Relaxed structures: Al0.3125Ga0.6875As0.0625Sb0.9375/InAs on GaSb(110)

Each layer is strained to the substrate's lattice, and an alloy is one quasirandom cell.

A superlattice of the two layers (Al10As34Ga22In32Sb30), relaxed in r2SCAN:
128
Lattice="8.6394 0 0 0 12.218 0 0 0 34.4094" pbc="T T T"
Al 4.323 0.127 1.005
Ga 8.636 0.121 1.046
Ga 8.637 6.223 1.031
Sb 2.155 4.698 1.104
Sb 6.483 4.689 1.115
Ga 4.322 6.213 1.059
Sb 2.154 10.814 1.108
Sb 6.485 10.808 1.102
Sb 4.324 1.641 3.206
Sb 8.629 1.633 3.244
Sb 0 7.754 3.201
Sb 4.32 7.755 3.238
Ga 2.161 9.279 3.247
Ga 6.479 9.279 3.246
Al 2.163 3.186 3.282
Ga 6.47 3.182 3.282
Ga 4.321 0.097 5.358
Ga 8.636 0.058 5.396
Sb 2.177 4.747 5.432
Sb 6.464 4.738 5.426
Ga 8.637 6.232 5.37
Sb 2.18 10.765 5.423
Sb 6.458 10.763 5.424
Al 4.323 6.336 5.514
Sb 0.001 1.616 7.537
Sb 4.319 1.632 7.516
Sb 8.637 7.749 7.531
Al 2.154 3.169 7.561
Al 6.486 3.163 7.559
As 4.321 7.762 7.567
Ga 2.25 9.197 7.57
Ga 6.389 9.196 7.57
Ga 4.323 6.307 9.61
Al 4.323 0.106 9.688
Ga 8.637 0.076 9.68
Sb 2.178 4.733 9.707
Sb 6.464 4.725 9.71
Ga 8.638 6.226 9.685
Sb 2.168 10.773 9.707
Sb 6.472 10.769 9.705
Sb 4.323 1.648 11.849
Sb 8.63 1.638 11.839
Sb 0.001 7.748 11.844
Sb 4.321 7.758 11.84
Al 2.169 3.201 11.891
Ga 6.465 3.196 11.884
Ga 2.161 9.271 11.877
Ga 6.481 9.271 11.878
Ga 4.322 0.108 13.99
Ga 8.637 0.084 13.997
Ga 8.637 6.216 13.989
Sb 2.176 10.782 14.045
Sb 6.463 10.779 14.049
Sb 2.176 4.729 14.075
Sb 6.466 4.72 14.061
Al 4.323 6.32 14.092
Sb 0.001 1.624 16.135
Sb 4.32 1.631 16.14
As 4.321 7.766 16.116
Sb 8.638 7.75 16.124
Al 2.157 3.166 16.235
Al 6.484 3.164 16.228
Ga 2.25 9.195 16.189
Ga 6.389 9.196 16.193
In 4.32 6.094 18.224
As 2.18 4.514 18.272
As 6.46 4.514 18.266
In 0 6.011 18.328
As 2.182 10.542 18.252
As 6.458 10.544 18.254
In 0.001 12.053 18.298
In 4.319 12.096 18.334
As 0 1.405 20.429
In 2.164 2.938 20.409
In 6.475 2.939 20.406
As 4.32 7.522 20.441
In 2.162 9.039 20.427
In 6.478 9.039 20.427
As 4.32 1.413 20.471
As 0 7.524 20.48
As 2.156 4.459 22.571
As 6.484 4.458 22.569
In 0 5.986 22.617
In 4.32 5.977 22.584
As 2.157 10.584 22.571
As 6.483 10.584 22.571
In 0 12.114 22.598
In 4.32 12.101 22.617
In 2.161 2.937 24.726
In 6.48 2.937 24.726
As 4.32 7.519 24.732
In 2.161 9.046 24.718
In 6.479 9.046 24.718
As 0 1.416 24.753
As 4.32 1.416 24.76
As 0 7.524 24.756
As 2.161 4.474 26.872
As 6.479 4.473 26.872
In 0 5.994 26.907
In 4.32 5.998 26.897
As 2.161 10.576 26.87
As 6.479 10.576 26.87
In 0 12.099 26.903
In 4.32 12.099 26.906
In 2.161 2.937 29.013
In 6.479 2.937 29.015
In 2.161 9.044 29.016
In 6.479 9.044 29.014
As 0 1.413 29.057
As 4.32 1.414 29.054
As 0 7.524 29.057
As 4.32 7.521 29.059
As 2.16 4.473 31.155
As 6.479 4.474 31.158
In 0 5.991 31.21
In 4.32 5.994 31.226
As 2.16 10.576 31.162
As 6.48 10.578 31.159
In 0.001 12.098 31.215
In 4.319 12.096 31.205
As 4.319 1.435 33.348
In 2.155 2.957 33.303
In 6.484 2.956 33.306
In 2.157 9.06 33.316
In 6.483 9.06 33.31
As 0 1.425 33.371
As 4.321 7.534 33.389
As 8.638 7.532 33.363
